Relaxed structures from a DFT study of tricarbonyl(2,3-dimethylbutadiene)ruthenium adsorbed on Mo(110), with half a layer of O in threefold hollows (2×1)

They can include metastable forms and reference structures, such as a clean host or a free molecule. Learned potentials proposed many of the starting structures, and made any amorphous part.

A slab (C9H10Mo64O11Ru), relaxed in r2SCAN+rVV10 with the first 32 atoms held:
95
Lattice="10.8912 0 0 -3.6304 10.2683 0 0 0 29" pbc="T T F"
Mo 0.908 1.284 5
Mo 3.63 1.284 5
Mo 6.353 1.284 5
Mo 9.076 1.284 5
Mo 0 3.851 5
Mo 2.723 3.851 5
Mo 5.446 3.851 5
Mo 8.168 3.851 5
Mo -0.908 6.418 5
Mo 1.815 6.418 5
Mo 4.538 6.418 5
Mo 7.261 6.418 5
Mo -1.815 8.985 5
Mo 0.908 8.985 5
Mo 3.63 8.985 5
Mo 6.353 8.985 5
Mo 0 0 7.223
Mo 2.723 0 7.223
Mo 5.446 0 7.223
Mo 8.168 0 7.223
Mo -0.908 2.567 7.223
Mo 1.815 2.567 7.223
Mo 4.538 2.567 7.223
Mo 7.261 2.567 7.223
Mo -1.815 5.134 7.223
Mo 0.908 5.134 7.223
Mo 3.63 5.134 7.223
Mo 6.353 5.134 7.223
Mo -2.723 7.701 7.223
Mo 0 7.701 7.223
Mo 2.723 7.701 7.223
Mo 5.446 7.701 7.223
Mo 9.05 1.281 9.395
Mo -0.022 3.835 9.431
Mo 8.138 3.848 9.391
Mo 7.249 6.446 9.407
Mo 0.897 8.981 9.447
Mo 6.337 9.001 9.416
Mo 0.888 1.282 9.456
Mo 3.605 1.311 9.458
Mo 6.325 1.296 9.488
Mo 2.712 3.862 9.489
Mo 5.428 3.881 9.486
Mo -0.913 6.41 9.476
Mo 1.811 6.413 9.465
Mo 4.53 6.442 9.495
Mo -1.806 8.987 9.485
Mo 3.636 9.005 9.464
Mo 5.379 0.077 11.628
Mo 10.806 0.111 11.597
Mo 9.862 2.632 11.568
Mo 6.362 5.099 11.646
Mo 8.953 5.223 11.575
Mo 8.095 7.789 11.621
Mo 7.293 2.53 11.667
Mo 4.465 2.588 11.73
Mo 0.861 5.083 11.739
Mo 5.471 7.665 11.665
Mo 2.647 7.761 11.658
Mo -0.897 10.235 11.695
Mo 4.565 10.215 11.673
Mo 1.824 2.568 11.774
Mo 3.501 5.194 11.835
Mo 0.047 7.714 11.755
O 1.322 0.852 12.839
O 6.784 0.893 12.808
O 0.244 3.417 12.84
O 6.005 3.522 12.824
O -0.645 6.034 12.797
O -1.421 8.623 12.839
O 4.122 8.623 12.834
O 5.103 6.087 12.855
C 1.99 6.194 13.217
C 3.141 3.083 13.487
O 1.546 7.425 13.453
O 4.007 2.272 13.873
Ru 2.364 4.678 14.469
H -1.151 4.034 14.675
H -0.134 2.164 14.882
C 3.974 5.312 15.156
H -1.247 5.705 15.251
H 1.339 1.361 15.424
C -0.923 4.699 15.507
C 0.594 2.111 15.687
O 4.918 5.68 15.688
H 0.757 6.8 15.836
C 0.522 4.677 15.887
C 1.243 3.428 15.978
C 1.235 5.866 16.106
H 3.196 2.592 16.294
C 2.598 3.492 16.377
H -1.506 4.356 16.369
H 0.076 1.772 16.591
H 2.014 5.944 16.852
H 2.922 4.19 17.139

A slab (C9H10Mo64O11Ru), relaxed in r2SCAN+rVV10 with the first 32 atoms held:
95
Lattice="10.8912 0 0 -3.6304 10.2683 0 0 0 29" pbc="T T F"
Mo 0.908 1.284 5
Mo 3.63 1.284 5
Mo 6.353 1.284 5
Mo 9.076 1.284 5
Mo 0 3.851 5
Mo 2.723 3.851 5
Mo 5.446 3.851 5
Mo 8.168 3.851 5
Mo -0.908 6.418 5
Mo 1.815 6.418 5
Mo 4.538 6.418 5
Mo 7.261 6.418 5
Mo -1.815 8.985 5
Mo 0.908 8.985 5
Mo 3.63 8.985 5
Mo 6.353 8.985 5
Mo 0 0 7.223
Mo 2.723 0 7.223
Mo 5.446 0 7.223
Mo 8.168 0 7.223
Mo -0.908 2.567 7.223
Mo 1.815 2.567 7.223
Mo 4.538 2.567 7.223
Mo 7.261 2.567 7.223
Mo -1.815 5.134 7.223
Mo 0.908 5.134 7.223
Mo 3.63 5.134 7.223
Mo 6.353 5.134 7.223
Mo -2.723 7.701 7.223
Mo 0 7.701 7.223
Mo 2.723 7.701 7.223
Mo 5.446 7.701 7.223
Mo 3.61 1.289 9.438
Mo 6.372 1.316 9.443
Mo 9.061 1.295 9.414
Mo 8.166 3.866 9.407
Mo 7.233 6.423 9.411
Mo 0.893 8.997 9.444
Mo 6.334 9.008 9.424
Mo 0.913 1.284 9.482
Mo -0.003 3.853 9.471
Mo 2.704 3.865 9.454
Mo 5.427 3.868 9.49
Mo -0.919 6.411 9.464
Mo 1.809 6.415 9.48
Mo 4.527 6.446 9.496
Mo -1.838 8.993 9.48
Mo 3.614 9.009 9.506
Mo 5.364 0.143 11.607
Mo 10.791 0.087 11.631
Mo 9.889 2.648 11.601
Mo 4.477 2.667 11.631
Mo 8.992 5.225 11.604
Mo -0.127 7.644 11.636
Mo 8.02 7.775 11.613
Mo 1.832 2.499 11.69
Mo 7.297 2.528 11.664
Mo 3.591 5.143 11.715
Mo 6.403 5.104 11.675
Mo 5.436 7.647 11.685
Mo 4.555 10.219 11.69
Mo 0.954 5.12 11.785
Mo 2.463 7.75 11.8
Mo -0.869 10.249 11.753
O 1.298 0.902 12.843
O 6.838 0.943 12.826
O 0.388 3.406 12.803
O 5.901 3.467 12.818
O -0.534 6.021 12.85
O -1.521 8.56 12.818
O 5.089 6.022 12.866
O 4.147 8.624 12.942
C 1.399 8.939 13.226
C 2.517 6.342 13.299
O 0.616 9.957 13.452
O 2.339 5.118 13.593
H 6.171 8.284 14.448
Ru 2.698 8.006 14.487
H 5.376 10.226 14.459
H 7.854 1.07 15.207
H 6.157 6.688 15.208
C 8.464 0.186 15.378
C 1.207 7.413 15.413
C 5.962 7.746 15.375
C 4.57 7.96 15.886
C 4.002 9.315 15.88
O 0.276 7.058 15.976
H 5.895 0.251 16.12
H 9.219 0.421 16.136
H 4.203 5.882 16.145
H 6.671 8.117 16.122
C 3.819 6.881 16.309
C 2.697 9.542 16.291
H 3.021 6.97 17.033
H 2.212 8.934 17.043

A slab (C9H10Mo64O11Ru), relaxed in r2SCAN+rVV10 with the first 32 atoms held:
95
Lattice="10.8912 0 0 -3.6304 10.2683 0 0 0 29" pbc="T T F"
Mo 0.908 1.284 5
Mo 3.63 1.284 5
Mo 6.353 1.284 5
Mo 9.076 1.284 5
Mo 0 3.851 5
Mo 2.723 3.851 5
Mo 5.446 3.851 5
Mo 8.168 3.851 5
Mo -0.908 6.418 5
Mo 1.815 6.418 5
Mo 4.538 6.418 5
Mo 7.261 6.418 5
Mo -1.815 8.985 5
Mo 0.908 8.985 5
Mo 3.63 8.985 5
Mo 6.353 8.985 5
Mo 0 0 7.223
Mo 2.723 0 7.223
Mo 5.446 0 7.223
Mo 8.168 0 7.223
Mo -0.908 2.567 7.223
Mo 1.815 2.567 7.223
Mo 4.538 2.567 7.223
Mo 7.261 2.567 7.223
Mo -1.815 5.134 7.223
Mo 0.908 5.134 7.223
Mo 3.63 5.134 7.223
Mo 6.353 5.134 7.223
Mo -2.723 7.701 7.223
Mo 0 7.701 7.223
Mo 2.723 7.701 7.223
Mo 5.446 7.701 7.223
Mo 9.055 1.285 9.399
Mo -0.019 3.841 9.437
Mo 8.139 3.849 9.39
Mo 7.248 6.446 9.409
Mo 0.892 8.982 9.438
Mo 6.339 9.005 9.417
Mo 0.908 1.292 9.473
Mo 3.62 1.307 9.452
Mo 6.324 1.297 9.489
Mo 2.71 3.871 9.488
Mo 5.426 3.886 9.486
Mo -0.908 6.407 9.479
Mo 1.81 6.411 9.473
Mo 4.524 6.443 9.507
Mo -1.809 8.99 9.485
Mo 3.637 9.011 9.456
Mo 5.371 0.087 11.621
Mo 10.785 0.063 11.61
Mo 9.841 2.637 11.568
Mo 8.959 5.218 11.578
Mo 2.648 7.791 11.628
Mo 8.086 7.789 11.623
Mo 1.771 2.514 11.688
Mo 7.288 2.528 11.663
Mo 4.44 2.635 11.738
Mo 6.37 5.11 11.651
Mo 0.027 7.708 11.741
Mo 5.463 7.662 11.669
Mo -0.89 10.226 11.688
Mo 4.561 10.219 11.677
Mo 0.887 5.07 11.791
Mo 3.483 5.156 11.881
O 1.31 0.875 12.809
O 6.763 0.893 12.809
O 0.281 3.373 12.825
O 6.034 3.521 12.829
O -0.642 6.018 12.812
O -1.423 8.626 12.841
O 4.115 8.624 12.832
O 5.114 6.09 12.87
C 1.987 6.348 13.24
O 1.484 7.555 13.423
C 3.413 3.542 13.557
O 3.912 2.465 13.893
Ru 2.446 4.962 14.551
H -1.007 3.938 14.714
H 0.175 2.187 14.919
H -1.223 5.62 15.222
C 3.935 5.866 15.275
H 1.736 1.538 15.415
C -0.834 4.649 15.519
C 0.919 2.196 15.71
O 4.784 6.413 15.808
C 0.603 4.745 15.916
H 0.653 6.884 15.88
C 1.431 3.569 16.019
C 1.21 5.997 16.159
H 3.447 2.92 16.366
C 2.767 3.761 16.445
H -1.399 4.305 16.393
H 0.465 1.779 16.614
H 1.921 6.135 16.963
H 3.004 4.476 17.222

A slab (C9H10Mo64O11Ru), relaxed in r2SCAN+rVV10 with the first 32 atoms held:
95
Lattice="10.8912 0 0 -3.6304 10.2683 0 0 0 29" pbc="T T F"
Mo 0.908 1.284 5
Mo 3.63 1.284 5
Mo 6.353 1.284 5
Mo 9.076 1.284 5
Mo 0 3.851 5
Mo 2.723 3.851 5
Mo 5.446 3.851 5
Mo 8.168 3.851 5
Mo -0.908 6.418 5
Mo 1.815 6.418 5
Mo 4.538 6.418 5
Mo 7.261 6.418 5
Mo -1.815 8.985 5
Mo 0.908 8.985 5
Mo 3.63 8.985 5
Mo 6.353 8.985 5
Mo 0 0 7.223
Mo 2.723 0 7.223
Mo 5.446 0 7.223
Mo 8.168 0 7.223
Mo -0.908 2.567 7.223
Mo 1.815 2.567 7.223
Mo 4.538 2.567 7.223
Mo 7.261 2.567 7.223
Mo -1.815 5.134 7.223
Mo 0.908 5.134 7.223
Mo 3.63 5.134 7.223
Mo 6.353 5.134 7.223
Mo -2.723 7.701 7.223
Mo 0 7.701 7.223
Mo 2.723 7.701 7.223
Mo 5.446 7.701 7.223
Mo 9.063 1.312 9.409
Mo 2.707 3.848 9.438
Mo 8.154 3.871 9.417
Mo 7.24 6.419 9.399
Mo -1.835 8.976 9.436
Mo 6.324 8.983 9.39
Mo 0.907 1.273 9.479
Mo 3.625 1.277 9.473
Mo 6.339 1.309 9.507
Mo 0.007 3.856 9.485
Mo 5.452 3.877 9.456
Mo -0.907 6.426 9.472
Mo 1.804 6.441 9.452
Mo 4.509 6.431 9.489
Mo 0.895 9.005 9.488
Mo 3.611 9.02 9.486
Mo 10.774 0.084 11.578
Mo 4.463 2.656 11.629
Mo 9.901 2.655 11.623
Mo 3.556 5.221 11.621
Mo 8.97 5.198 11.609
Mo 8.026 7.771 11.567
Mo 7.278 2.527 11.669
Mo 1.842 2.574 11.742
Mo 0.926 5.093 11.688
Mo 6.376 5.085 11.677
Mo -0.044 7.648 11.688
Mo 5.473 7.662 11.662
Mo 2.624 7.769 11.738
Mo 4.555 10.244 11.651
Mo -0.929 10.204 11.792
Mo 5.299 0.022 11.881
O 1.172 0.884 12.813
O 0.392 3.492 12.841
O 5.93 3.489 12.832
O -0.505 6.009 12.809
O 4.948 6.027 12.808
O -1.535 8.506 12.825
O 4.219 8.656 12.829
O 6.93 0.955 12.87
C 3.799 1.213 13.237
O 3.299 2.421 13.422
C 1.596 8.673 13.558
O 2.101 7.6 13.895
Ru 0.625 10.093 14.549
H -2.824 9.045 14.711
H -1.629 7.303 14.919
H 0.578 0.459 15.215
C 5.739 0.737 15.273
H -0.063 6.667 15.417
C -2.657 9.759 15.515
C -0.885 7.32 15.71
O 6.584 1.289 15.807
H 2.444 1.736 15.868
C -1.22 9.866 15.912
C -0.384 8.696 16.018
C 3.008 0.855 16.151
H 1.637 8.064 16.37
C 0.95 8.9 16.446
H -3.22 9.413 16.389
H -1.337 6.9 16.615
H 3.717 1.002 16.955
H 1.18 9.619 17.221

A slab (C9H10Mo64O11Ru), relaxed in r2SCAN+rVV10 with the first 32 atoms held:
95
Lattice="10.8912 0 0 -3.6304 10.2683 0 0 0 29" pbc="T T F"
Mo 0.908 1.284 5
Mo 3.63 1.284 5
Mo 6.353 1.284 5
Mo 9.076 1.284 5
Mo 0 3.851 5
Mo 2.723 3.851 5
Mo 5.446 3.851 5
Mo 8.168 3.851 5
Mo -0.908 6.418 5
Mo 1.815 6.418 5
Mo 4.538 6.418 5
Mo 7.261 6.418 5
Mo -1.815 8.985 5
Mo 0.908 8.985 5
Mo 3.63 8.985 5
Mo 6.353 8.985 5
Mo 0 0 7.223
Mo 2.723 0 7.223
Mo 5.446 0 7.223
Mo 8.168 0 7.223
Mo -0.908 2.567 7.223
Mo 1.815 2.567 7.223
Mo 4.538 2.567 7.223
Mo 7.261 2.567 7.223
Mo -1.815 5.134 7.223
Mo 0.908 5.134 7.223
Mo 3.63 5.134 7.223
Mo 6.353 5.134 7.223
Mo -2.723 7.701 7.223
Mo 0 7.701 7.223
Mo 2.723 7.701 7.223
Mo 5.446 7.701 7.223
Mo 3.609 1.298 9.431
Mo 9.057 1.295 9.428
Mo 2.703 3.863 9.429
Mo 8.152 3.868 9.436
Mo 1.798 6.433 9.427
Mo 7.245 6.429 9.433
Mo 0.888 9.004 9.425
Mo 6.335 8.997 9.429
Mo 0.899 1.293 9.487
Mo 6.35 1.293 9.483
Mo -0.006 3.86 9.485
Mo 5.44 3.858 9.485
Mo -0.913 6.425 9.485
Mo 4.533 6.423 9.485
Mo -1.822 8.994 9.484
Mo 3.626 8.991 9.483
Mo 5.329 0.076 11.627
Mo 10.781 0.075 11.634
Mo 4.417 2.645 11.631
Mo 9.869 2.633 11.623
Mo 3.516 5.213 11.63
Mo 2.617 7.783 11.627
Mo 8.06 7.779 11.63
Mo 1.831 2.535 11.704
Mo 7.27 2.532 11.69
Mo 0.929 5.106 11.69
Mo 6.365 5.101 11.697
Mo 8.953 5.209 11.661
Mo 0.022 7.68 11.687
Mo 5.466 7.668 11.701
Mo -0.894 10.24 11.703
Mo 4.554 10.232 11.692
O 1.293 0.912 12.821
O 6.744 0.902 12.805
O 0.398 3.486 12.811
O 5.838 3.471 12.814
O 4.934 6.042 12.818
O -0.467 6.078 12.806
O -1.421 8.612 12.813
O 4.029 8.612 12.815
H 9.155 4.388 13.998
H 9.322 2.496 14.092
C 8.56 4.814 14.805
H 8.553 5.897 14.846
C 8.841 2.128 15
H 5.467 4.794 15.051
H 8.999 1.067 15.165
H 5.774 1.615 15.207
C 7.589 2.679 15.441
C 7.449 4.095 15.356
C 6.229 4.818 15.836
O 1.391 3.867 15.906
C 6.51 1.802 15.995
H 6.459 5.864 16.039
C 0.28 3.782 16.163
H 6.915 0.837 16.299
Ru 9.294 3.629 16.527
H 5.802 4.375 16.735
H 5.992 2.25 16.841
C -1.768 5.093 17.749
C 9.401 2.336 17.922
O -1.892 5.986 18.454
O 9.448 1.533 18.737

A slab (C9H10Mo64O11Ru), relaxed in r2SCAN+rVV10 with the first 32 atoms held:
95
Lattice="10.8912 0 0 -3.6304 10.2683 0 0 0 29" pbc="T T F"
Mo 0.908 1.284 5
Mo 3.63 1.284 5
Mo 6.353 1.284 5
Mo 9.076 1.284 5
Mo 0 3.851 5
Mo 2.723 3.851 5
Mo 5.446 3.851 5
Mo 8.168 3.851 5
Mo -0.908 6.418 5
Mo 1.815 6.418 5
Mo 4.538 6.418 5
Mo 7.261 6.418 5
Mo -1.815 8.985 5
Mo 0.908 8.985 5
Mo 3.63 8.985 5
Mo 6.353 8.985 5
Mo 0 0 7.223
Mo 2.723 0 7.223
Mo 5.446 0 7.223
Mo 8.168 0 7.223
Mo -0.908 2.567 7.223
Mo 1.815 2.567 7.223
Mo 4.538 2.567 7.223
Mo 7.261 2.567 7.223
Mo -1.815 5.134 7.223
Mo 0.908 5.134 7.223
Mo 3.63 5.134 7.223
Mo 6.353 5.134 7.223
Mo -2.723 7.701 7.223
Mo 0 7.701 7.223
Mo 2.723 7.701 7.223
Mo 5.446 7.701 7.223
Mo 3.634 1.296 9.446
Mo 9.059 1.301 9.409
Mo 8.156 3.875 9.401
Mo 7.243 6.443 9.409
Mo 0.898 8.978 9.447
Mo 6.334 8.997 9.416
Mo 0.898 1.292 9.468
Mo 6.35 1.327 9.465
Mo -0.007 3.86 9.468
Mo 2.732 3.854 9.454
Mo 5.45 3.868 9.485
Mo -0.919 6.418 9.464
Mo 1.792 6.437 9.451
Mo 4.517 6.441 9.501
Mo -1.813 8.988 9.481
Mo 3.614 9.008 9.505
Mo 5.31 0.062 11.638
Mo 10.755 0.077 11.602
Mo 7.285 2.552 11.645
Mo 9.868 2.644 11.617
Mo 3.537 5.226 11.642
Mo 8.976 5.23 11.59
Mo 8.069 7.774 11.619
Mo 1.767 2.503 11.655
Mo 0.902 5.099 11.672
Mo 6.375 5.09 11.665
Mo 2.639 7.727 11.727
Mo 5.465 7.663 11.686
Mo -0.952 10.245 11.68
Mo 4.559 10.21 11.684
Mo 0.024 7.686 11.755
Mo 4.402 2.62 11.921
O 1.264 0.881 12.811
O 0.379 3.478 12.797
O -0.534 5.99 12.808
O 4.997 6.034 12.824
O -1.469 8.6 12.825
O 6.893 0.958 12.88
O 6.055 3.522 12.885
O 4.128 8.591 12.864
C 1.458 9.131 13.29
C 3.35 3.317 13.472
O 1.284 7.925 13.628
Ru 5.247 0.641 14.236
H 8.326 2.228 14.478
O 2.891 3.746 14.457
H 8.62 0.148 14.768
C 3.509 0.55 14.901
H 7.467 3.658 15.074
C 7.773 2.645 15.323
O 2.49 0.496 15.424
H 4.356 8.927 15.469
H 5.226 3.427 15.564
C 4.461 9.999 15.626
C 6.597 1.809 15.725
C 6.759 0.371 15.865
C 5.344 2.394 15.862
H 2.098 8.784 16.134
H 8.473 2.685 16.164
C 2.003 9.862 16.187
H 4.59 2.009 16.535
H 5.093 10.162 16.506
H 1.239 10.223 16.864

A slab (C9H10Mo64O11Ru), relaxed in rev-vdW-DF2 with the first 32 atoms held:
95
Lattice="10.9054 0 0 -3.6351 10.2817 0 0 0 29.0377" pbc="T T F"
Mo 0.909 1.286 5.007
Mo 3.635 1.286 5.007
Mo 6.361 1.286 5.007
Mo 9.088 1.286 5.007
Mo 0 3.856 5.007
Mo 2.727 3.856 5.007
Mo 5.453 3.856 5.007
Mo 8.179 3.856 5.007
Mo -0.909 6.426 5.007
Mo 1.817 6.426 5.007
Mo 4.544 6.426 5.007
Mo 7.27 6.426 5.007
Mo -1.817 8.997 5.007
Mo 0.909 8.997 5.007
Mo 3.635 8.997 5.007
Mo 6.361 8.997 5.007
Mo 0 0 7.232
Mo 2.727 0 7.232
Mo 5.453 0 7.232
Mo 8.179 0 7.232
Mo -0.909 2.57 7.232
Mo 1.817 2.57 7.232
Mo 4.544 2.57 7.232
Mo 7.27 2.57 7.232
Mo -1.817 5.141 7.232
Mo 0.909 5.141 7.232
Mo 3.635 5.141 7.232
Mo 6.361 5.141 7.232
Mo -2.727 7.711 7.232
Mo 0 7.711 7.232
Mo 2.727 7.711 7.232
Mo 5.453 7.711 7.232
Mo 9.061 1.284 9.404
Mo -0.021 3.842 9.443
Mo 8.147 3.855 9.401
Mo 7.256 6.455 9.417
Mo 6.345 9.014 9.427
Mo 0.892 1.286 9.47
Mo 3.607 1.314 9.47
Mo 6.331 1.299 9.498
Mo 2.713 3.869 9.505
Mo 5.431 3.887 9.495
Mo -0.912 6.42 9.491
Mo 1.813 6.421 9.48
Mo 4.533 6.45 9.506
Mo -1.808 8.999 9.498
Mo 0.897 8.992 9.46
Mo 3.639 9.018 9.474
Mo 5.382 0.083 11.64
Mo 10.817 0.119 11.614
Mo 9.868 2.642 11.58
Mo 8.96 5.237 11.587
Mo 8.1 7.808 11.633
Mo 7.295 2.538 11.675
Mo 4.468 2.598 11.742
Mo 6.363 5.112 11.654
Mo 5.471 7.681 11.674
Mo 2.655 7.779 11.672
Mo 4.564 10.235 11.681
Mo -0.905 10.254 11.71
Mo 1.814 2.576 11.792
Mo 0.857 5.09 11.766
Mo 0.039 7.727 11.774
Mo 3.51 5.203 11.859
O 6.799 0.896 12.83
O 6.017 3.532 12.845
O -0.648 6.044 12.823
O 1.321 0.859 12.867
O 0.234 3.417 12.869
O 5.117 6.102 12.879
O -1.425 8.636 12.865
O 4.135 8.64 12.858
C 1.993 6.214 13.235
C 3.158 3.093 13.5
O 1.544 7.452 13.47
O 4.015 2.263 13.891
Ru 2.385 4.697 14.493
H -1.163 4.101 14.76
H -0.18 2.212 14.955
C 4.01 5.327 15.179
H -1.185 5.805 15.285
H 1.304 1.376 15.46
C -0.892 4.788 15.572
C 0.576 2.147 15.745
O 4.961 5.693 15.72
C 0.562 4.725 15.931
H 0.858 6.855 15.878
C 1.257 3.456 16.018
C 1.314 5.901 16.147
H 3.211 2.581 16.303
C 2.625 3.497 16.398
H -1.479 4.497 16.461
H 0.073 1.813 16.67
H 2.091 5.959 16.91
H 2.972 4.186 17.168

A slab (C9H10Mo64O11Ru), relaxed in vdW-DF2 with the first 32 atoms held:
95
Lattice="11.1831 0 0 -3.7277 10.5435 0 0 0 29.7772" pbc="T T F"
Mo 0.932 1.318 5.134
Mo 3.727 1.318 5.134
Mo 6.523 1.318 5.134
Mo 9.319 1.318 5.134
Mo 0 3.954 5.134
Mo 2.796 3.954 5.134
Mo 5.592 3.954 5.134
Mo 8.387 3.954 5.134
Mo -0.932 6.59 5.134
Mo 1.864 6.59 5.134
Mo 4.66 6.59 5.134
Mo 7.456 6.59 5.134
Mo -1.864 9.226 5.134
Mo 0.932 9.226 5.134
Mo 3.727 9.226 5.134
Mo 6.523 9.226 5.134
Mo 0 0 7.417
Mo 2.796 0 7.417
Mo 5.592 0 7.417
Mo 8.387 0 7.417
Mo -0.932 2.636 7.417
Mo 1.864 2.636 7.417
Mo 4.66 2.636 7.417
Mo 7.456 2.636 7.417
Mo -1.864 5.272 7.417
Mo 0.932 5.272 7.417
Mo 3.727 5.272 7.417
Mo 6.523 5.272 7.417
Mo -2.796 7.907 7.417
Mo 0 7.907 7.417
Mo 2.796 7.907 7.417
Mo 5.592 7.907 7.417
Mo 0.932 1.327 9.735
Mo 3.71 1.333 9.688
Mo 6.51 1.327 9.74
Mo 9.298 1.341 9.661
Mo 0 3.961 9.729
Mo 2.79 3.97 9.7
Mo 5.574 3.972 9.747
Mo 8.364 3.968 9.666
Mo -0.942 6.596 9.723
Mo 1.871 6.598 9.716
Mo 7.432 6.612 9.664
Mo -1.865 9.235 9.734
Mo 0.923 9.231 9.682
Mo 3.726 9.24 9.733
Mo 6.503 9.253 9.669
Mo 4.648 6.608 9.765
Mo 5.467 0.053 11.943
Mo 11.05 0.09 11.93
Mo 10.097 2.715 11.92
Mo 9.164 5.362 11.916
Mo 8.248 7.997 11.928
Mo 1.858 2.585 12.008
Mo 7.477 2.598 11.993
Mo 4.515 2.719 11.968
Mo 0.908 5.205 11.982
Mo 6.544 5.244 11.979
Mo -0.003 7.871 11.981
Mo 5.621 7.881 11.983
Mo 2.618 7.981 12.035
Mo -0.905 10.501 12.006
Mo 4.69 10.514 11.986
Mo 3.536 5.258 12.142
O 1.332 0.904 13.138
O 6.909 0.924 13.117
O 0.357 3.517 13.136
O 6.053 3.58 13.128
O -0.535 6.198 13.108
O 5.188 6.254 13.144
O -1.468 8.829 13.125
O 4.221 8.897 13.133
C 2.628 6.059 14.164
O 2.289 7.232 14.241
O 4.167 1.785 14.941
C 3.742 2.871 14.881
H -0.697 4.451 15.334
H 0.111 2.446 15.526
Ru 3.042 4.591 15.562
H -0.406 6.167 15.639
C 4.814 5.341 15.956
C -0.38 5.173 16.084
O 5.832 5.759 16.299
H 1.294 1.434 16.359
C 0.645 2.305 16.465
C 0.985 4.865 16.658
H 1.637 6.925 16.688
C 1.449 3.527 16.866
H -1.111 5.155 16.902
C 1.897 5.924 17.012
H -0.09 2.078 17.246
H 3.182 2.404 17.516
C 2.749 3.396 17.479
H 2.443 5.894 17.946
H 3.036 4.032 18.305

A slab (C9H10Mo64O11Ru), relaxed in rev-vdW-DF2 with the first 32 atoms held:
95
Lattice="10.9054 0 0 -3.6351 10.2817 0 0 0 29.0377" pbc="T T F"
Mo 0.909 1.286 5.007
Mo 3.635 1.286 5.007
Mo 6.361 1.286 5.007
Mo 9.088 1.286 5.007
Mo 0 3.856 5.007
Mo 2.727 3.856 5.007
Mo 5.453 3.856 5.007
Mo 8.179 3.856 5.007
Mo -0.909 6.426 5.007
Mo 1.817 6.426 5.007
Mo 4.544 6.426 5.007
Mo 7.27 6.426 5.007
Mo -1.817 8.997 5.007
Mo 0.909 8.997 5.007
Mo 3.635 8.997 5.007
Mo 6.361 8.997 5.007
Mo 0 0 7.232
Mo 2.727 0 7.232
Mo 5.453 0 7.232
Mo 8.179 0 7.232
Mo -0.909 2.57 7.232
Mo 1.817 2.57 7.232
Mo 4.544 2.57 7.232
Mo 7.27 2.57 7.232
Mo -1.817 5.141 7.232
Mo 0.909 5.141 7.232
Mo 3.635 5.141 7.232
Mo 6.361 5.141 7.232
Mo -2.727 7.711 7.232
Mo 0 7.711 7.232
Mo 2.727 7.711 7.232
Mo 5.453 7.711 7.232
Mo 9.069 1.303 9.42
Mo 8.165 3.882 9.411
Mo 7.25 6.451 9.419
Mo 6.339 9.009 9.427
Mo 0.9 1.291 9.48
Mo 3.638 1.301 9.459
Mo 6.355 1.328 9.475
Mo -0.006 3.864 9.481
Mo 2.736 3.858 9.467
Mo 5.453 3.87 9.499
Mo -0.92 6.428 9.477
Mo 1.793 6.446 9.463
Mo 4.52 6.449 9.512
Mo -1.816 8.999 9.493
Mo 0.898 8.99 9.459
Mo 3.616 9.02 9.515
Mo 10.766 0.084 11.617
Mo 9.876 2.656 11.628
Mo 8.983 5.242 11.605
Mo 8.074 7.791 11.633
Mo 5.319 0.065 11.651
Mo 1.767 2.514 11.671
Mo 7.285 2.561 11.652
Mo 0.898 5.109 11.684
Mo 6.374 5.103 11.676
Mo 3.54 5.234 11.658
Mo 2.643 7.743 11.742
Mo 5.467 7.678 11.695
Mo 4.559 10.231 11.693
Mo -0.958 10.263 11.697
Mo 0.017 7.701 11.772
Mo 4.412 2.623 11.943
O 1.264 0.886 12.834
O 0.378 3.483 12.821
O -0.536 6 12.831
O 5.008 6.047 12.849
O 6.907 0.966 12.903
O 6.064 3.532 12.91
O -1.474 8.614 12.851
O 4.138 8.609 12.885
C 1.467 9.143 13.31
C 3.346 3.338 13.491
O 1.287 7.926 13.644
Ru 5.262 0.64 14.268
H 8.369 2.215 14.537
O 2.9 3.768 14.491
H 8.669 0.125 14.833
C 3.512 0.552 14.93
H 7.481 3.648 15.119
C 7.795 2.631 15.378
O 2.487 0.494 15.459
H 4.369 8.899 15.495
H 5.23 3.408 15.616
C 4.478 9.975 15.676
C 6.618 1.785 15.769
C 6.778 0.341 15.902
C 5.354 2.367 15.911
H 2.091 8.76 16.146
H 8.488 2.685 16.236
C 2.003 9.846 16.21
H 4.607 1.982 16.603
H 5.097 10.114 16.58
H 1.239 10.204 16.9
